Relaxed structures from a DFT study of C at the asymmetric 104° grain boundary (2 -3 5)/(-1 0 -1) in MnP-type NiSi

They can include metastable forms and reference structures, such as a clean host or a free molecule. Learned potentials proposed many of the starting structures, and made any amorphous part.

The clean boundary (160 Ni and 160 Si atoms), relaxed in r2SCAN:
320
Lattice="8.2657 0 0 -1.4951 15.2944 0 -1.4632 7.4332 30.5222" pbc="T T T"
Si 2.784 13.958 0.043
Si 3.819 9.485 0.315
Ni 2.879 11.594 0.393
Ni 6.954 11.557 0.355
Si -0.267 15.288 0.494
Ni 0.713 13.202 0.641
Ni 4.888 13.264 0.674
Si 1.87 3.713 0.823
Si 0.898 8.214 0.81
Ni 0.935 5.829 0.893
Ni 5.028 5.779 0.858
Si 0.818 10.837 0.905
Ni 7.111 7.425 1.256
Ni 3.015 7.48 1.267
Si 7.316 2.39 1.361
Si 7.134 5.033 1.378
Si 6.226 9.554 1.392
Ni 1.781 15.263 1.703
Ni 5.969 15.33 1.75
Ni 5.259 1.635 1.91
Ni 1.184 1.71 1.924
Si 4.281 3.729 1.87
Si -1.316 13.246 1.877
Si 5.095 7.439 2.442
Si 4.118 11.941 2.408
Si 3.899 14.583 2.367
Ni 0.018 9.507 2.602
Ni 4.207 9.559 2.608
Si 2.146 6.17 2.929
Ni 2.059 11.169 2.934
Ni 6.234 11.22 2.943
Si 1.124 13.292 2.928
Si 3.199 1.672 3.128
Ni 6.326 3.699 3.064
Ni 2.243 3.789 3.078
Si 2.162 8.813 3.124
Ni 0.085 5.383 3.381
Ni 4.279 5.427 3.367
Si 0.197 3.008 3.638
Si -0.772 7.518 3.566
Si -1.013 15.655 3.705
Si 0.03 11.189 4.133
Ni 3.162 13.247 4.146
Ni -0.901 13.303 4.145
Si 5.653 1.666 4.173
Ni 5.16 14.888 4.326
Ni 1.055 14.953 4.475
Si 6.296 5.368 4.559
Ni 1.301 7.478 4.721
Ni 5.489 7.542 4.708
Si 5.433 9.927 4.684
Si 5.298 12.549 4.705
Si 3.459 4.079 5.07
Si 3.407 6.738 5.117
Ni -0.734 9.156 5.207
Ni 3.596 1.745 5.323
Ni 7.725 1.663 5.312
Ni 3.39 9.1 5.257
Si 2.417 11.243 5.265
Ni 1.386 3.336 5.677
Ni 5.556 3.325 5.69
Si 0.348 5.392 5.677
Si 3.135 14.95 5.682
Si 0.072 16.381 6.128
Si 0.417 13.59 6.231
Ni 4.475 11.199 6.39
Ni 0.337 11.272 6.394
Si 1.382 9.176 6.452
Ni 6.568 12.872 6.629
Si 5.717 15.108 6.571
Ni 2.437 5.401 6.691
Ni 6.547 5.429 6.785
Si 7.563 3.26 6.881
Si 6.76 7.773 6.862
Ni 2.531 12.906 6.896
Ni 4.624 7.072 7.021
Ni 0.677 7.118 7.097
Si 6.545 10.423 7.063
Si 4.567 1.886 7.33
Si 4.466 4.508 7.389
Si 4.089 9.28 7.749
Ni 3.779 15.068 7.858
Si 4.681 12.847 7.988
Si 1.804 3.647 8.076
Si 2.857 6.867 8.323
Si -0.169 15.412 8.267
Si 1.228 11.059 8.458
Ni 6.1 14.408 8.697
Ni 6.138 8.832 8.836
Ni 2.05 8.948 8.828
Ni 3.387 11.27 8.811
Ni -0.861 11.728 8.795
Si 1.834 14.248 8.767
Si 7.168 4.951 8.913
Ni -0.197 2.932 9.037
Ni 3.743 3.007 9.04
Si -0.023 7.928 9.014
Si 4.951 16.683 9.013
Ni 1.019 5.704 9.11
Ni 5.101 5.768 9.132
Ni 1.348 12.566 10.234
Ni 2.996 15.95 10.158
Ni 0.157 9.802 10.309
Ni 5.427 12.607 10.258
Si -0.687 13.569 10.307
Ni -1.212 15.974 10.274
Si 0.91 16.848 10.348
Ni 5.883 3.622 10.4
Ni 4.226 9.571 10.366
Ni 1.708 3.727 10.477
Ni 7.166 6.65 10.493
Ni 2.989 6.754 10.534
Si 6.297 10.542 10.458
Si 5.123 7.537 10.619
Si 3.817 4.613 10.66
Si 4.96 14.886 10.833
Si 3.417 11.76 11.023
Si 2.151 8.855 11.146
Si -0.38 2.744 11.267
Si 0.935 5.814 11.312
Si 2.42 14.155 11.57
Si 3.869 17.244 11.807
Si 1.091 11.096 11.945
Si 6.764 4.992 11.981
Si -0.174 8.124 11.953
Si -0.345 15.431 12.337
Si 6.46 12.335 12.37
Si 2.593 3.196 12.529
Si 5.186 9.298 12.505
Ni 0.319 13.268 12.508
Ni 4.41 13.296 12.526
Ni 1.786 16.278 12.514
Si 3.935 6.301 12.631
Ni 5.842 16.264 12.628
Ni 4.699 4.112 12.737
Ni -0.975 10.194 12.66
Ni 3.131 10.199 12.734
Ni 0.539 4.143 12.817
Ni 6.052 7.18 12.77
Ni 1.86 7.257 12.814
Ni -1.659 14.118 13.941
Ni 2.426 14.158 13.936
Ni -0.271 17.192 13.988
Ni 2.638 5.044 14.142
Ni 5.293 11.075 14.068
Ni 3.81 17.219 14.059
Ni 6.711 5.035 14.212
Ni -0.188 8.108 14.231
Ni 4.001 8.089 14.179
Ni 1.112 11.1 14.176
Si 3.234 12.017 14.196
Si 4.543 15.036 14.155
Si 5.928 18.112 14.213
Si 0.571 5.944 14.358
Si 1.945 8.976 14.425
Si 0.368 13.249 14.775
Si 1.739 16.289 14.787
Si -0.95 10.216 14.942
Si 4.648 4.111 14.978
Si 6.023 7.188 15.023
Si -0.716 15.539 15.5
Si 0.66 18.617 15.545
Si 6.258 12.512 15.581
Si 3.569 6.439 15.735
Si 4.939 9.478 15.747
Si 3.362 13.752 16.098
Si 4.737 16.784 16.164
Si -0.621 4.616 16.31
Si 2.073 10.711 16.326
Ni 4.195 11.628 16.346
Ni 1.306 14.639 16.343
Ni 5.496 14.619 16.292
Ni -1.404 17.693 16.31
Si 0.764 7.692 16.367
Ni 2.67 17.683 16.38
Ni 1.497 5.509 16.463
Ni 5.579 5.536 16.534
Ni 0.015 11.653 16.454
Ni 2.882 8.569 16.586
Ni 6.966 8.61 16.581
Ni 3.447 15.47 17.708
Ni 4.768 18.584 17.705
Ni 2.176 12.529 17.788
Ni -0.745 15.547 17.752
Ni 0.609 18.615 17.785
Ni -0.534 6.464 17.895
Ni 6.282 12.534 17.862
Si 1.373 16.426 17.891
Ni 3.521 6.45 18.008
Ni 0.898 9.432 17.996
Ni 4.988 9.46 18.014
Si 0.122 13.43 18.017
Si 2.715 19.531 17.993
Si 5.652 7.297 18.185
Si -1.152 10.393 18.153
Si -1.456 17.735 18.541
Si 4.216 11.632 18.577
Si 5.481 14.603 18.569
Si 1.438 5.484 18.715
Si 2.888 8.573 18.953
Si 4.372 16.914 19.21
Si 7.183 4.689 19.255
Si 3.157 13.873 19.376
Si 1.89 10.968 19.5
Si 0.347 7.842 19.689
Si 0.184 15.191 19.904
Si 1.491 18.114 19.863
Ni 2.319 15.974 19.988
Ni -1.858 16.077 20.029
Ni 3.599 19.001 20.045
Si -0.989 12.186 20.065
Ni -0.576 19.105 20.122
Si 4.397 5.879 20.174
Ni 6.52 6.753 20.248
Si 5.994 9.159 20.215
Ni 5.151 12.925 20.214
Ni 1.082 13.157 20.156
Ni -0.12 10.121 20.264
Ni 3.959 10.162 20.288
Ni 2.311 6.777 20.364
Ni 0.206 16.96 21.39
Ni 4.289 17.023 21.413
Si 0.356 6.044 21.509
Si 5.331 14.8 21.508
Ni 1.564 19.721 21.482
Ni 5.504 19.795 21.485
Si -1.861 17.777 21.61
Ni 6.168 11 21.727
Ni 1.921 11.458 21.711
Ni 3.257 13.78 21.694
Ni -0.831 13.896 21.687
Ni -0.793 8.319 21.825
Si 3.473 8.48 21.755
Si 4.08 11.668 22.064
Si 2.451 15.86 22.2
Si 5.476 7.315 22.255
Si 3.503 19.08 22.446
Si 0.626 9.881 22.534
Ni 1.528 7.659 22.664
Si 1.218 13.448 22.773
Si 0.842 18.22 23.133
Si 0.741 20.841 23.192
Ni 4.631 15.61 23.425
Si -1.238 12.304 23.459
Ni 0.684 15.656 23.501
Ni 2.777 9.822 23.626
Si -2.256 19.467 23.641
Si -1.453 14.954 23.66
Ni -1.24 17.298 23.737
Ni 2.87 17.326 23.831
Ni -1.261 9.855 23.894
Si -0.41 7.62 23.951
Ni 0.832 11.529 24.132
Ni 4.97 11.456 24.129
Si 3.926 13.552 24.07
Si 4.891 9.138 24.291
Si 5.235 6.347 24.394
Si 2.172 7.777 24.841
Si 4.959 17.336 24.845
Ni -0.249 19.403 24.832
Ni 3.921 19.392 24.845
Ni 1.711 20.982 25.199
Ni -2.418 21.064 25.21
Si 2.89 11.485 25.257
Ni 1.917 13.627 25.265
Ni 6.042 13.572 25.315
Si 1.9 15.989 25.405
Si 1.848 18.648 25.452
Si 0.01 10.179 25.817
Si -0.126 12.801 25.838
Ni -0.181 15.185 25.814
Ni 4.006 15.249 25.802
Ni 4.252 7.775 26.047
Si -0.989 17.36 25.963
Ni 0.147 7.84 26.196
Si -0.346 21.061 26.35
Ni 6.208 9.424 26.377
Ni 2.146 9.481 26.376
Si 5.278 11.538 26.389
Si 6.321 7.073 26.817
Si 5.111 19.719 26.884
Si 6.079 15.209 26.957
Ni 5.222 17.345 27.141
Ni 1.028 17.301 27.155
Si 3.145 13.915 27.398
Ni 3.064 18.939 27.444
Si 2.108 21.056 27.394
Ni -1.018 19.029 27.458
Si 4.184 9.436 27.594
Ni -0.927 11.508 27.58
Ni 3.248 11.559 27.588
Si 3.162 16.558 27.593
Ni 1.101 13.169 27.914
Ni 5.29 13.22 27.92
Si 1.189 10.787 28.114
Si 0.212 15.289 28.08
Si 1.409 8.145 28.156
Si 6.623 9.482 28.645
Ni 4.123 21.017 28.598
Ni 0.048 21.093 28.612
Si 1.027 18.999 28.653
Ni -0.662 7.398 28.772
Ni 3.527 7.465 28.819
Si -0.918 13.173 29.13
Si -1.827 17.694 29.145
Si -2.009 20.338 29.161
Ni 2.293 15.248 29.255
Ni -1.803 15.302 29.267
Si 4.489 11.891 29.617
Ni 4.373 16.898 29.629
Si 4.409 14.513 29.712
Ni 0.279 16.948 29.664
Si 3.438 19.015 29.699
Ni 0.419 9.464 29.848
Ni 4.594 9.526 29.881
Si 5.574 7.44 30.028
Ni 2.429 11.133 30.13
Ni -1.647 11.17 30.167
Si 1.489 13.243 30.207
Si 2.524 8.769 30.479

The guest in the perfect crystal (1 C, 72 Ni and 72 Si atoms), relaxed in r2SCAN:
145
Lattice="12.5625 0 0 3.4663 12.0748 0 0.1865 -5.8063 11.2966" pbc="T T T"
Si 12.67 1.267 0.346
Si 8.11 7.301 0.347
Si 10.781 9.308 0.34
Si 2.768 3.274 0.352
Si 5.452 5.268 0.36
Si 13.41 11.389 0.6
Si 5.362 -0.29 0.957
Si 8.156 1.686 0.954
Si 10.823 3.829 0.952
Si 13.481 5.749 0.976
Si 3.605 7.725 0.986
Si 6.247 9.759 0.976
Ni 10.521 1.627 1.077
Ni 13.092 3.489 1.136
Ni 3.198 5.477 1.142
Ni 5.878 7.491 1.144
Ni 8.528 9.507 1.137
Ni 11.029 11.472 1.074
Ni 1.418 -0.514 1.194
Ni 4.073 1.512 1.194
Ni 6.796 3.493 1.202
Ni 9.444 5.563 1.192
Ni 12.125 7.556 1.191
Ni 14.819 9.518 1.178
Ni 3.698 -0.802 2.57
Ni 9.234 0.259 2.575
Ni 6.415 1.21 2.565
Ni 12.694 1.282 2.622
Ni 9.094 3.227 2.566
Ni 2.78 3.285 2.62
Ni 5.442 5.284 2.621
Ni 11.772 5.285 2.571
Ni 8.101 7.289 2.619
Ni 14.422 7.253 2.57
Ni 4.541 9.268 2.571
Ni 10.761 9.285 2.618
C 13.919 10.711 2.575
Si 12.32 -0.984 2.795
Si 2.391 1.018 2.785
Si 5.066 3.016 2.771
Si 7.726 5.021 2.774
Si 10.384 7.043 2.787
Si 13.037 9.022 2.795
Si 7.501 -0.669 3.449
Si 13.106 3.516 3.396
Si 3.193 5.494 3.406
Si 5.862 7.499 3.41
Si 8.499 9.502 3.398
Si 10.602 1.668 3.456
Si 2.562 -2.039 4.146
Si 5.198 -0.011 4.138
Si 7.946 1.961 4.118
Si 10.599 4.066 4.146
Si 13.276 6.034 4.148
Si 3.364 8.042 4.128
Si 10.572 -1.518 4.691
Si 3.395 2.459 4.747
Si 13.281 0.47 4.763
Si 6.051 4.467 4.758
Si 8.723 6.474 4.755
Si 11.379 8.506 4.762
Ni 0.301 -1.808 4.903
Ni 2.987 0.19 4.917
Ni 5.682 2.192 4.893
Ni 8.345 4.198 4.895
Ni 11.02 6.247 4.922
Ni 13.68 8.273 4.906
Ni 6.488 -1.833 5.033
Ni 9.23 0.266 5.037
Ni 12.005 2.322 5.034
Ni 14.599 4.262 4.973
Ni 4.691 6.271 4.967
Ni 7.365 8.274 4.978
Ni 8.858 -2.045 6.308
Ni 11.555 -0.01 6.302
Ni 1.681 1.999 6.345
Ni 4.314 3.984 6.329
Ni 6.982 5.997 6.325
Ni 9.653 8.003 6.345
Ni 2.533 -2.011 6.4
Ni 5.214 0 6.407
Ni 7.907 2.02 6.384
Ni 10.587 4.058 6.416
Ni 13.254 6.073 6.404
Ni 15.904 8.065 6.395
Si 7.502 -0.247 6.542
Si 10.202 1.79 6.548
Si 4.803 -2.273 6.578
Si 12.886 3.815 6.587
Si 2.972 5.793 6.554
Si 5.623 7.793 6.55
Si 12.859 -1.78 7.166
Si 2.978 0.219 7.182
Si 5.653 2.219 7.162
Si 8.323 4.232 7.162
Si 11 6.266 7.189
Si 13.656 8.286 7.173
Si 7.705 -3.278 7.891
Si 10.372 -1.238 7.863
Si 13.06 0.759 7.885
Si 3.177 2.761 7.911
Si 5.824 4.756 7.887
Si 8.477 6.773 7.879
Si 3.165 -2.832 8.527
Si 5.852 -0.819 8.521
Si 8.528 1.198 8.519
Si 13.863 5.246 8.529
Si 3.936 7.249 8.545
Si 11.2 3.242 8.551
Ni 5.452 -3.085 8.677
Ni 11.698 -3.016 8.719
Ni 8.134 -1.062 8.67
Ni 1.817 -1.019 8.728
Ni 4.497 0.985 8.736
Ni 10.818 0.969 8.666
Ni 7.162 2.988 8.719
Ni 13.483 2.978 8.698
Ni 3.578 4.987 8.696
Ni 9.823 5.025 8.726
Ni 6.225 6.974 8.671
Ni 12.504 7.048 8.753
Ni 1.444 -3.298 10.088
Ni 4.124 -1.304 10.095
Ni 10.37 -1.206 10.12
Ni 6.792 0.703 10.095
Ni 13.046 0.771 10.15
Ni 9.453 2.735 10.088
Ni 8.447 6.8 10.126
Ni 7.702 -3.269 10.157
Ni 3.153 2.777 10.171
Ni 5.809 4.777 10.153
Ni 12.193 4.78 10.151
Ni 14.762 6.714 10.151
Si 9.998 -3.476 10.296
Si 12.654 -1.496 10.289
Si 2.77 0.498 10.304
Si 5.443 2.505 10.307
Si 8.091 4.524 10.29
Si 10.737 6.542 10.292
Si 2.754 -5.073 10.931
Si 5.451 -3.073 10.938
Si 8.128 -1.052 10.934
Si 10.797 0.986 10.926
Si 13.472 2.984 10.945
Si 3.566 4.988 10.947

The guest in the perfect crystal (1 C, 72 Ni and 72 Si atoms), relaxed in r2SCAN:
145
Lattice="12.5625 0 0 3.4663 12.0748 0 0.1865 -5.8063 11.2966" pbc="T T T"
Si 10.757 9.318 0.322
Si 12.654 1.265 0.369
Si 2.775 3.29 0.381
Si 5.444 5.297 0.384
Si 8.089 7.306 0.355
Si 13.457 11.327 0.389
Si 5.455 -0.283 1.001
Si 8.123 1.728 0.994
Si 10.78 3.73 0.975
Si 13.444 5.731 0.973
Si 3.565 7.774 0.997
Si 6.239 9.783 0.984
Ni 7.739 -0.542 1.149
Ni 13.068 3.478 1.142
Ni 3.183 5.504 1.148
Ni 8.506 9.528 1.129
Ni 1.419 -0.493 1.213
Ni 4.111 1.526 1.223
Ni 10.407 1.466 1.156
Ni 6.776 3.537 1.217
Ni 9.417 5.527 1.187
Ni 5.847 7.52 1.156
Ni 12.067 7.53 1.161
Ni 14.775 9.565 1.234
Ni 11.705 5.242 2.546
Ni 14.357 7.24 2.521
Ni 3.7 -0.759 2.566
Ni 6.4 1.252 2.569
Ni 12.638 1.297 2.629
Ni 2.753 3.302 2.641
Ni 9.068 3.254 2.574
Ni 5.422 5.324 2.648
Ni 8.072 7.322 2.619
Ni 4.529 9.304 2.572
Ni 10.673 9.352 2.564
Ni 9.986 -0.762 2.667
Si 10.351 7.056 2.744
Si 12.949 9.067 2.689
Si 12.268 -0.963 2.789
Si 2.36 1.043 2.793
Si 5.045 3.054 2.791
Si 7.709 5.053 2.789
Si 7.705 -0.527 3.412
Si 10.392 1.487 3.422
Si 13.062 3.496 3.409
Si 3.158 5.509 3.414
Si 5.86 7.548 3.426
Si 8.473 9.556 3.388
Si 3.383 7.961 4.009
Si 5.208 0.034 4.119
Si 7.907 2.014 4.133
Si 10.568 4.032 4.139
Si 13.217 5.977 4.107
Si 2.549 -1.982 4.157
Si 8.718 6.505 4.747
Ni 13.307 8.146 4.748
Si 11.187 8.537 4.681
Si 10.546 -1.589 4.814
Si 13.261 0.493 4.763
Si 3.374 2.493 4.771
Si 6.042 4.5 4.772
Ni 0.348 -1.73 4.928
Ni 2.989 0.231 4.921
Ni 5.656 2.233 4.919
Ni 8.329 4.236 4.92
Ni 10.985 6.25 4.906
Ni 6.483 -1.728 4.967
Ni 9.224 0.239 4.97
Ni 11.9 2.278 4.979
Ni 14.576 4.287 4.981
Ni 4.677 6.304 4.98
Ni 7.373 8.312 4.974
C 15.007 8.92 5.233
Ni 8.79 -2.048 6.325
Ni 1.642 2.002 6.343
Ni 4.312 4.026 6.347
Ni 7.033 5.995 6.348
Ni 9.632 8.031 6.349
Ni 2.537 -2.009 6.43
Ni 5.207 0.034 6.394
Ni 11.539 -0.001 6.36
Ni 7.884 2.034 6.394
Ni 10.569 4.046 6.402
Ni 13.241 6.06 6.398
Si 7.484 -0.227 6.544
Si 10.166 1.781 6.546
Ni 3.597 8.141 6.534
Si 4.812 -2.237 6.577
Si 12.85 3.797 6.558
Si 2.975 5.856 6.571
Si 5.766 7.791 6.624
Si 13.794 8.275 6.972
Si 2.969 0.234 7.177
Si 5.634 2.247 7.181
Si 8.336 4.233 7.193
Si 11.015 6.273 7.182
Si 12.89 -1.705 7.26
Si 7.706 -3.288 7.888
Si 10.344 -1.291 7.858
Si 13.042 0.789 7.91
Si 3.153 2.779 7.901
Si 5.832 4.785 7.904
Si 8.534 6.777 7.92
Si 5.827 -0.795 8.521
Si 8.489 1.206 8.518
Si 11.192 3.219 8.53
Si 13.865 5.245 8.512
Si 3.184 -2.804 8.578
Si 4.027 7.247 8.591
Ni 5.469 -3.065 8.693
Ni 11.679 -3.042 8.733
Ni 8.111 -1.063 8.665
Ni 10.774 0.949 8.662
Ni 4.471 1.007 8.74
Ni 7.142 3.011 8.74
Ni 13.478 2.981 8.692
Ni 3.583 4.99 8.688
Ni 9.85 5.023 8.746
Ni 6.316 6.982 8.733
Ni 12.556 7.079 8.708
Ni 1.848 -0.977 8.776
Ni 1.456 -3.298 10.133
Ni 7.702 -3.265 10.149
Ni 4.125 -1.267 10.125
Ni 10.353 -1.26 10.135
Ni 6.763 0.723 10.095
Ni 9.436 2.731 10.078
Ni 12.151 4.754 10.105
Ni 14.801 6.751 10.108
Ni 13.018 0.763 10.162
Ni 3.141 2.793 10.169
Ni 5.812 4.8 10.164
Ni 8.517 6.81 10.176
Si 9.98 -3.522 10.319
Si 12.639 -1.512 10.297
Si 2.755 0.534 10.332
Si 5.422 2.531 10.317
Si 8.098 4.544 10.305
Si 10.806 6.552 10.294
Si 8.099 -1.04 10.926
Si 10.751 0.956 10.914
Si 2.796 -5.067 10.979
Si 5.456 -3.042 10.954
Si 13.458 2.98 10.955
Si 3.562 4.997 10.957

The guest in the perfect crystal (1 C, 72 Ni and 72 Si atoms), relaxed in r2SCAN:
145
Lattice="12.5625 0 0 3.4663 12.0748 0 0.1865 -5.8063 11.2966" pbc="T T T"
Si 12.655 1.274 0.344
Si 2.757 3.286 0.364
Si 5.432 5.3 0.367
Si 8.103 7.308 0.367
Si 10.77 9.309 0.374
Si 13.445 11.327 0.374
Si 5.445 -0.286 1.011
Si 8.121 1.723 1.023
Si 10.797 3.756 0.956
Si 13.466 5.752 0.987
Si 3.576 7.769 0.996
Si 6.238 9.784 1
Ni 10.413 1.48 1.106
Ni 13.08 3.489 1.134
Ni 1.419 -0.487 1.204
Ni 7.733 -0.545 1.178
Ni 4.085 1.515 1.211
Ni 6.762 3.533 1.218
Ni 3.185 5.501 1.153
Ni 9.436 5.555 1.198
Ni 5.861 7.514 1.154
Ni 12.098 7.544 1.209
Ni 8.526 9.522 1.155
Ni 14.78 9.572 1.217
Ni 9.068 3.317 2.524
Ni 3.722 -0.764 2.573
Ni 9.967 -0.736 2.642
Ni 6.391 1.245 2.582
Ni 12.659 1.296 2.607
Ni 2.745 3.295 2.627
Ni 5.417 5.313 2.63
Ni 11.73 5.266 2.551
Ni 8.091 7.341 2.632
Ni 14.407 7.264 2.571
Ni 4.511 9.293 2.578
Ni 10.763 9.342 2.634
Si 12.271 -0.959 2.778
Si 2.372 1.032 2.784
Si 5.031 3.045 2.782
Si 7.698 5.085 2.778
Si 10.372 7.066 2.78
Si 13.034 9.057 2.779
Si 10.42 1.59 3.318
Si 7.741 -0.491 3.448
Si 13.059 3.499 3.4
Si 3.177 5.507 3.414
Si 5.843 7.53 3.417
Si 8.515 9.547 3.416
Si 2.571 -2.005 4.126
Si 5.241 0.002 4.136
Si 7.907 2.094 4.096
Si 10.565 4.052 4.12
Si 13.236 6.001 4.119
Si 3.344 8.049 4.134
Si 10.645 -1.678 4.643
Si 11.342 8.476 4.725
Si 13.267 0.483 4.761
Si 3.381 2.477 4.754
Si 6.038 4.498 4.763
Si 8.705 6.52 4.762
Ni 0.339 -1.795 4.904
Ni 2.992 0.213 4.909
Ni 9.327 0.493 4.891
Ni 5.662 2.229 4.908
Ni 8.323 4.264 4.911
Ni 10.988 6.232 4.91
Ni 13.637 8.171 4.905
Ni 6.556 -1.755 4.976
Ni 11.884 2.273 4.952
Ni 14.576 4.265 4.968
Ni 4.678 6.294 4.976
Ni 7.35 8.312 4.979
C 9.872 -0.887 6.076
Ni 1.677 1.991 6.333
Ni 4.314 4.003 6.339
Ni 6.982 6.02 6.342
Ni 8.688 -2.366 6.445
Ni 2.562 -1.99 6.392
Ni 5.283 0.034 6.397
Ni 11.615 0.03 6.363
Ni 7.887 2.022 6.395
Ni 10.582 4.082 6.396
Ni 13.218 5.997 6.394
Ni 9.641 8.014 6.352
Ni 15.882 8.079 6.393
Si 7.68 -0.313 6.463
Si 2.946 5.801 6.547
Si 5.617 7.821 6.549
Si 4.85 -2.231 6.557
Si 10.201 1.86 6.597
Si 12.856 3.749 6.552
Si 12.899 -1.779 7.177
Si 3.01 0.219 7.169
Si 5.655 2.241 7.175
Si 8.319 4.243 7.171
Si 10.977 6.245 7.191
Si 13.64 8.147 7.217
Si 10.307 -1.249 7.881
Si 13.078 0.753 7.91
Si 3.168 2.762 7.906
Si 5.827 4.774 7.898
Si 8.485 6.784 7.911
Si 7.636 -3.409 8.018
Si 3.164 -2.814 8.518
Si 5.844 -0.813 8.523
Si 8.511 1.174 8.514
Si 11.192 3.238 8.547
Si 13.857 5.201 8.532
Si 3.947 7.264 8.52
Ni 5.43 -3.078 8.706
Ni 11.676 -2.997 8.691
Ni 8.094 -1.087 8.705
Ni 1.837 -1.008 8.742
Ni 4.502 0.993 8.732
Ni 10.806 0.981 8.688
Ni 13.475 2.949 8.69
Ni 7.167 3.002 8.73
Ni 3.579 4.991 8.681
Ni 6.237 6.995 8.678
Ni 9.811 5.011 8.751
Ni 12.48 6.954 8.801
Ni 1.438 -3.292 10.089
Ni 4.115 -1.29 10.104
Ni 10.358 -1.245 10.139
Ni 6.787 0.72 10.1
Ni 9.449 2.731 10.105
Ni 12.123 4.731 10.126
Ni 14.788 6.757 10.096
Ni 7.665 -3.279 10.224
Ni 13.043 0.771 10.166
Ni 3.142 2.785 10.166
Ni 5.813 4.79 10.158
Ni 8.473 6.796 10.175
Si 9.961 -3.512 10.295
Si 12.647 -1.492 10.298
Si 2.769 0.516 10.315
Si 5.433 2.523 10.316
Si 8.092 4.528 10.327
Si 10.752 6.521 10.354
Si 2.766 -5.064 10.94
Si 10.782 0.977 10.939
Si 3.567 4.997 10.944
Si 5.427 -3.048 10.966
Si 8.109 -1.041 10.957
Si 13.457 2.98 10.957
